Relaxed structures from a DFT study of interstitial O at the (10-12) twin boundary in WC-type TaN

They can include metastable forms and reference structures, such as a clean host or a free molecule. Learned potentials proposed many of the starting structures, and made any amorphous part.

A periodic cell (N88OTa88), relaxed in r2SCAN with the first 24 atoms held:
177
Lattice="5.873 5.8473 0 -5.873 5.8473 0 0 0 28.5803" pbc="T T T"
N 0 0.458 0.198
Ta -4.405 4.554 0.207
Ta -1.468 4.554 0.207
Ta 1.468 4.554 0.207
Ta 4.405 4.554 0.207
N -2.937 6.305 0.198
N 0 6.305 0.198
N 2.937 6.305 0.198
N -2.936 3.952 1.612
N 0 3.952 1.612
N 2.936 3.952 1.612
N 0 9.799 1.612
Ta 0 1.854 1.79
Ta -2.937 7.701 1.79
Ta 0 7.701 1.79
Ta 2.937 7.701 1.79
N -4.405 5.144 26.833
N -1.468 5.144 26.833
N 1.468 5.143 26.833
N 4.405 5.144 26.833
Ta -4.405 7.285 27.566
Ta -1.468 7.285 27.566
Ta 1.468 7.285 27.566
Ta 4.405 7.285 27.566
N -4.405 6.33 2.816
N -1.468 6.329 2.816
N 1.468 6.329 2.817
N 4.404 6.329 2.816
Ta -1.468 4.128 3.144
Ta 1.468 4.128 3.144
Ta -1.468 9.976 3.143
Ta 1.469 9.976 3.143
N 0 2.683 3.998
N -2.937 8.531 3.998
N 0 8.53 3.997
N 2.937 8.53 3.997
Ta 0 0.517 4.374
Ta -2.936 6.364 4.374
Ta 0 6.363 4.376
Ta 2.937 6.363 4.376
N -4.405 4.905 5.231
N -1.467 4.905 5.233
N 1.468 4.904 5.235
N 4.403 4.905 5.233
Ta -1.468 2.722 5.649
Ta -1.469 8.57 5.649
Ta 1.468 8.569 5.648
Ta 1.468 2.724 5.65
N 0 1.269 6.484
N -2.936 7.116 6.484
N 0.001 7.114 6.487
N 2.935 7.114 6.487
Ta -2.936 4.935 6.893
Ta 0.001 4.932 6.902
Ta 2.936 4.932 6.901
Ta -0.001 10.782 6.893
N -1.464 3.481 7.743
N -1.473 9.329 7.743
N 1.468 9.329 7.735
N 1.468 3.483 7.75
Ta -1.469 7.144 8.149
Ta 4.405 7.144 8.149
Ta -4.405 7.149 8.151
Ta 1.468 7.142 8.154
N -2.934 5.693 8.981
N 0.005 5.688 8.997
N 2.932 5.688 8.997
N -0.003 11.54 8.98
Ta -2.933 3.503 9.401
Ta 0.003 3.503 9.428
Ta 2.934 3.503 9.428
Ta -0.004 9.35 9.401
N -1.464 2.063 10.236
N 1.468 2.063 10.241
N -1.473 7.91 10.236
N 1.468 7.91 10.233
Ta -4.405 5.703 10.62
Ta -1.463 5.713 10.647
Ta 4.399 5.713 10.647
Ta 1.468 5.712 10.671
N -2.934 4.271 11.501
N -0.002 10.119 11.501
N -0.024 4.296 11.555
N 2.96 4.296 11.555
Ta -0.007 7.963 11.911
Ta 2.943 7.963 11.912
Ta -0.043 2.076 11.971
Ta -2.894 7.924 11.971
N -4.405 6.414 12.503
N -1.457 6.533 12.53
N 4.393 6.533 12.53
N 1.468 6.597 12.563
O 1.468 2.722 13.226
Ta 1.469 10.214 13.24
Ta -1.546 4.391 13.258
Ta -1.392 10.239 13.258
Ta 1.468 4.681 13.449
N -2.936 5.395 14.522
N -0.041 5.477 14.505
N 2.977 5.476 14.505
Ta -4.405 6.967 14.502
Ta -1.465 7.164 14.498
Ta 4.401 7.164 14.498
Ta 1.468 7.393 14.47
N 0 11.242 14.522
N 0.017 1.936 15.876
N -2.954 7.783 15.876
N -0.012 7.789 15.918
N 2.948 7.789 15.918
Ta -2.945 4.029 16.103
Ta 0.001 4.046 16.103
Ta 2.935 4.046 16.103
Ta 0.008 9.877 16.103
N -4.405 5.399 17.12
N -1.474 5.394 17.125
N 1.468 5.392 17.13
N 4.411 5.394 17.125
Ta -1.465 1.742 17.439
Ta 1.468 1.752 17.43
Ta -1.472 7.589 17.439
Ta 1.468 7.583 17.436
N -2.939 3.181 18.304
N 0 3.182 18.294
N 2.937 3.182 18.294
N 0.003 9.028 18.304
Ta 0 5.348 18.683
Ta 2.936 5.347 18.684
Ta -2.937 5.35 18.682
Ta 0 11.198 18.682
N -4.405 6.804 19.534
N -1.47 6.801 19.537
N 1.468 6.799 19.539
N 4.407 6.801 19.537
Ta -1.47 3.13 19.951
Ta 1.468 3.13 19.951
Ta -1.467 8.977 19.951
Ta 1.468 8.977 19.952
N -2.937 4.58 20.791
N 0 4.579 20.791
N 2.937 4.579 20.791
N 0.001 10.427 20.791
Ta 0.001 0.912 21.202
Ta -2.937 6.76 21.202
Ta 0 6.759 21.203
Ta 2.937 6.759 21.203
N -1.468 2.357 22.047
N 1.469 2.357 22.048
N -1.468 8.205 22.047
N 1.469 8.205 22.048
Ta -4.405 4.539 22.456
Ta -1.468 4.539 22.456
Ta 1.468 4.539 22.456
Ta 4.405 4.539 22.456
N 0 0.139 23.296
N -2.936 5.986 23.296
N 0 5.986 23.296
N 2.937 5.986 23.296
Ta 0 2.325 23.719
Ta -2.936 8.172 23.719
Ta 0 8.172 23.719
Ta 2.937 8.172 23.719
N -1.468 3.761 24.548
N 1.468 3.761 24.548
N -1.468 9.609 24.548
N 1.468 9.609 24.548
Ta -4.405 5.955 24.956
Ta -1.468 5.955 24.956
Ta 1.468 5.955 24.956
Ta 4.405 5.955 24.956
N 0 1.541 25.833
N -2.937 7.389 25.833
N 0 7.389 25.833
N 2.937 7.389 25.833
Ta -2.937 3.711 26.25
Ta 0 3.711 26.25
Ta 2.937 3.711 26.25
Ta 0 9.558 26.25

A slab (N88OTa88, net moment 1.9 μB), relaxed in r2SCAN with the first 24 atoms held:
177
Lattice="5.873 5.8473 0 -5.873 5.8473 0 0 0 40.48" pbc="T T F"
N -4.404 5.223 18.305
N -1.467 5.223 18.305
N 1.469 5.222 18.305
N 4.405 5.223 18.305
Ta -1.467 1.519 19.036
Ta 1.469 1.519 19.036
Ta -1.468 7.366 19.036
Ta 1.469 7.366 19.036
N 0.001 0.54 20.251
Ta -4.404 4.637 20.262
Ta -1.467 4.637 20.262
Ta 1.469 4.637 20.262
Ta 4.405 4.637 20.262
N -2.936 6.387 20.251
N 0.001 6.387 20.251
N 2.937 6.387 20.251
N -2.936 4.034 21.664
N 0.001 4.033 21.664
N 2.937 4.034 21.664
N 0.001 9.881 21.664
Ta 0.001 1.935 21.844
Ta -2.936 7.782 21.844
Ta 0.001 7.782 21.844
Ta 2.937 7.782 21.844
O 0 0.384 5.08
Ta -4.47 6.21 6.428
Ta 4.469 6.21 6.428
Ta -1.467 6.182 6.501
Ta 1.466 6.182 6.5
N -2.949 7.63 7.293
N 0.001 7.637 7.315
N 2.95 7.63 7.293
N 0 1.798 7.363
Ta -2.953 3.965 7.602
Ta 0 3.966 7.613
Ta 2.953 3.965 7.602
Ta 0 9.808 7.635
N -4.404 5.43 8.5
N -1.472 5.431 8.485
N 1.473 5.431 8.485
N 4.404 5.43 8.5
Ta -1.471 1.764 8.917
Ta 1.471 1.764 8.917
Ta -1.472 7.611 8.909
Ta 1.472 7.611 8.91
N -2.937 3.222 9.746
N 2.937 3.222 9.746
N 0 9.068 9.743
N 0 3.225 9.754
Ta -2.94 5.389 10.15
Ta 0 5.39 10.152
Ta 2.94 5.389 10.15
Ta 0 11.241 10.153
N -4.404 6.843 11.01
N -1.468 6.841 11.007
N 1.468 6.841 11.007
N 4.404 6.843 11.01
Ta -1.469 3.184 11.417
Ta 1.469 3.184 11.417
Ta -1.468 9.03 11.416
Ta 1.469 9.03 11.416
N -2.937 4.629 12.253
N 0 4.63 12.253
N 2.937 4.629 12.253
N 0 10.477 12.255
Ta 0 0.969 12.671
Ta -2.936 6.816 12.67
Ta 0 6.816 12.67
Ta 2.937 6.816 12.67
N -1.468 2.417 13.513
N 1.469 2.417 13.513
N -1.468 8.264 13.512
N 1.468 8.264 13.512
Ta -4.404 4.6 13.924
Ta -1.468 4.6 13.925
Ta 1.469 4.6 13.925
Ta 4.406 4.6 13.924
N 0 0.203 14.762
N -2.936 6.05 14.761
N 0.001 6.05 14.761
N 2.937 6.05 14.761
Ta 0.001 2.391 15.188
Ta -2.936 8.238 15.188
Ta 0.001 8.238 15.188
Ta 2.937 8.238 15.188
N -1.468 3.831 16.016
N 1.469 3.831 16.016
N -1.468 9.678 16.016
N 1.469 9.678 16.016
Ta -4.404 6.026 16.425
Ta -1.468 6.026 16.425
Ta 1.469 6.026 16.425
Ta 4.405 6.026 16.425
N 0.001 1.616 17.3
N -2.936 7.463 17.3
N 0.001 7.463 17.3
N 2.937 7.463 17.3
Ta -2.936 3.787 17.72
Ta 0.001 3.787 17.72
Ta 2.937 3.787 17.72
Ta 0.001 9.635 17.72
N -4.404 6.42 22.874
N -1.468 6.42 22.874
N 1.469 6.42 22.874
N 4.405 6.42 22.874
Ta -1.468 4.22 23.2
Ta 1.469 4.22 23.2
Ta -1.468 10.067 23.2
Ta 1.469 10.067 23.2
N 0 2.779 24.055
N -2.936 8.627 24.055
N 0.001 8.627 24.055
N 2.937 8.627 24.055
Ta 0.001 0.613 24.435
Ta -2.936 6.461 24.435
Ta 0.001 6.461 24.435
Ta 2.937 6.461 24.435
N -4.404 5.005 25.288
N -1.468 5.005 25.288
N 1.469 5.006 25.288
N 4.405 5.005 25.288
Ta -1.468 2.826 25.711
Ta 1.469 2.826 25.711
Ta -1.468 8.674 25.711
Ta 1.469 8.674 25.711
N 0.001 1.375 26.541
N -2.936 7.222 26.541
N 0.001 7.222 26.541
N 2.937 7.222 26.541
Ta -2.936 5.042 26.962
Ta 0.001 5.042 26.962
Ta 2.937 5.042 26.962
Ta 0.001 10.889 26.962
N -1.468 3.596 27.801
N 1.469 3.596 27.801
N -1.468 9.443 27.801
N 1.469 9.443 27.801
Ta -4.404 7.259 28.217
Ta -1.468 7.259 28.217
Ta 1.469 7.259 28.217
Ta 4.405 7.259 28.217
N -2.936 5.813 29.03
N 0.001 5.813 29.03
N 2.937 5.813 29.03
N 0.001 11.661 29.03
Ta -2.936 3.615 29.486
Ta 0.001 3.615 29.486
Ta 2.937 3.615 29.486
Ta 0.001 9.463 29.486
N -1.467 2.186 30.337
N 1.469 2.186 30.337
N -1.467 8.034 30.337
N 1.469 8.034 30.337
Ta -4.404 5.858 30.701
Ta -1.468 5.858 30.701
Ta 1.469 5.858 30.701
Ta 4.405 5.858 30.701
N -2.936 4.421 31.467
N 0.001 4.421 31.467
N 2.937 4.421 31.467
N 0.001 10.269 31.467
Ta 0 2.183 32.093
Ta -2.936 8.03 32.093
Ta 0 8.03 32.093
Ta 2.937 8.03 32.093
N -4.404 6.61 32.694
N -1.468 6.61 32.694
N 1.469 6.61 32.694
N 4.405 6.61 32.694
Ta -4.405 4.514 33.213
Ta -1.468 4.514 33.213
Ta 1.468 4.514 33.213
Ta 4.405 4.514 33.213
N -2.936 3.552 33.978
N 0 3.552 33.978
N 2.937 3.552 33.978
N 0 9.399 33.978

A slab (N88OTa88, net moment 3.4 μB), relaxed in r2SCAN with the first 24 atoms held:
177
Lattice="5.873 5.8473 0 -5.873 5.8473 0 0 0 40.48" pbc="T T F"
N -4.404 5.223 18.305
N -1.467 5.223 18.305
N 1.469 5.222 18.305
N 4.405 5.223 18.305
Ta -1.467 1.519 19.036
Ta 1.469 1.519 19.036
Ta -1.468 7.366 19.036
Ta 1.469 7.366 19.036
N 0.001 0.54 20.251
Ta -4.404 4.637 20.262
Ta -1.467 4.637 20.262
Ta 1.469 4.637 20.262
Ta 4.405 4.637 20.262
N -2.936 6.387 20.251
N 0.001 6.387 20.251
N 2.937 6.387 20.251
N -2.936 4.034 21.664
N 0.001 4.033 21.664
N 2.937 4.034 21.664
N 0.001 9.881 21.664
Ta 0.001 1.935 21.844
Ta -2.936 7.782 21.844
Ta 0.001 7.782 21.844
Ta 2.937 7.782 21.844
O 1.469 4.187 6.168
Ta -4.404 6.166 6.497
Ta -1.493 6.217 6.504
Ta 1.469 6.185 6.467
Ta 4.431 6.217 6.504
N 0.005 1.766 7.314
N -2.941 7.613 7.314
N 0.006 7.634 7.314
N 2.932 7.634 7.314
Ta -2.935 3.96 7.613
Ta -0.006 3.965 7.598
Ta 2.943 3.965 7.598
Ta -0.001 9.807 7.613
N -4.404 5.423 8.492
N -1.477 5.43 8.487
N 1.469 5.422 8.472
N 4.414 5.43 8.487
Ta -1.47 1.767 8.916
Ta 1.469 1.759 8.916
Ta -1.466 7.614 8.916
Ta 1.469 7.616 8.913
N -0.004 3.225 9.738
N 2.941 3.225 9.738
N -2.938 3.22 9.753
N 0.002 9.068 9.753
Ta -2.936 5.387 10.155
Ta -0.003 5.388 10.151
Ta 2.94 5.388 10.151
Ta 0 11.234 10.155
N -4.404 6.839 11.005
N -1.468 6.84 11.008
N 1.469 6.837 11.004
N 4.405 6.84 11.008
Ta -1.468 3.183 11.418
Ta 1.469 3.183 11.411
Ta -1.468 9.031 11.418
Ta 1.469 9.028 11.419
N -2.936 4.628 12.255
N 0.001 4.628 12.252
N 2.937 4.628 12.252
N 0 10.475 12.254
Ta 0.001 0.968 12.671
Ta -2.936 6.815 12.671
Ta 0.001 6.814 12.67
Ta 2.937 6.814 12.67
N -1.468 2.416 13.511
N 1.469 2.417 13.509
N -1.468 8.263 13.511
N 1.469 8.263 13.512
Ta -4.404 4.599 13.926
Ta -1.467 4.599 13.925
Ta 1.469 4.599 13.924
Ta 4.405 4.599 13.925
N 0.001 0.202 14.761
N -2.936 6.05 14.761
N 0.001 6.049 14.76
N 2.937 6.049 14.76
Ta 0.001 2.39 15.188
Ta -2.936 8.238 15.188
Ta 0.001 8.238 15.188
Ta 2.937 8.238 15.188
N -1.468 3.83 16.015
N 1.469 3.83 16.015
N -1.468 9.678 16.015
N 1.469 9.678 16.016
Ta -4.404 6.026 16.425
Ta -1.467 6.025 16.425
Ta 1.469 6.025 16.425
Ta 4.405 6.025 16.425
N 0.001 1.615 17.299
N -2.936 7.463 17.299
N 0.001 7.463 17.3
N 2.937 7.463 17.3
Ta -2.936 3.787 17.72
Ta 0.001 3.787 17.719
Ta 2.937 3.787 17.719
Ta 0.001 9.635 17.72
N -4.404 6.42 22.874
N -1.468 6.42 22.874
N 1.469 6.42 22.874
N 4.405 6.42 22.874
Ta -1.468 4.22 23.2
Ta 1.469 4.22 23.2
Ta -1.468 10.067 23.2
Ta 1.469 10.067 23.2
N 0.001 2.779 24.055
N -2.936 8.627 24.055
N 0.001 8.627 24.055
N 2.937 8.627 24.055
Ta 0.001 0.613 24.435
Ta -2.936 6.46 24.435
Ta 0.001 6.46 24.435
Ta 2.937 6.46 24.435
N -4.404 5.005 25.288
N -1.468 5.005 25.288
N 1.469 5.005 25.288
N 4.405 5.005 25.288
Ta -1.468 2.826 25.711
Ta 1.469 2.826 25.711
Ta -1.468 8.673 25.711
Ta 1.469 8.673 25.711
N 0.001 1.374 26.541
N -2.936 7.222 26.541
N 0.001 7.222 26.541
N 2.937 7.222 26.541
Ta -2.936 5.042 26.962
Ta 0.001 5.042 26.962
Ta 2.937 5.042 26.962
Ta 0.001 10.889 26.962
N -1.468 3.596 27.801
N 1.469 3.596 27.801
N -1.468 9.443 27.801
N 1.469 9.443 27.801
Ta -4.404 7.259 28.217
Ta -1.467 7.259 28.217
Ta 1.469 7.259 28.217
Ta 4.405 7.259 28.217
N -2.936 5.813 29.03
N 0.001 5.813 29.03
N 2.937 5.813 29.03
N 0.001 11.66 29.03
Ta -2.936 3.615 29.486
Ta 0.001 3.615 29.486
Ta 2.937 3.615 29.486
Ta 0.001 9.462 29.486
N -1.467 2.186 30.337
N 1.469 2.186 30.337
N -1.467 8.033 30.337
N 1.469 8.033 30.337
Ta -4.404 5.858 30.701
Ta -1.468 5.858 30.701
Ta 1.469 5.858 30.701
Ta 4.405 5.858 30.701
N -2.936 4.421 31.467
N 0.001 4.421 31.467
N 2.937 4.421 31.467
N 0.001 10.268 31.467
Ta 0 2.182 32.093
Ta -2.936 8.03 32.093
Ta 0 8.03 32.093
Ta 2.937 8.03 32.093
N -4.404 6.61 32.694
N -1.468 6.61 32.694
N 1.469 6.61 32.694
N 4.405 6.61 32.694
Ta -4.405 4.514 33.213
Ta -1.468 4.514 33.213
Ta 1.468 4.514 33.213
Ta 4.405 4.514 33.213
N -2.936 3.551 33.978
N 0 3.552 33.978
N 2.937 3.552 33.978
N 0 9.399 33.978
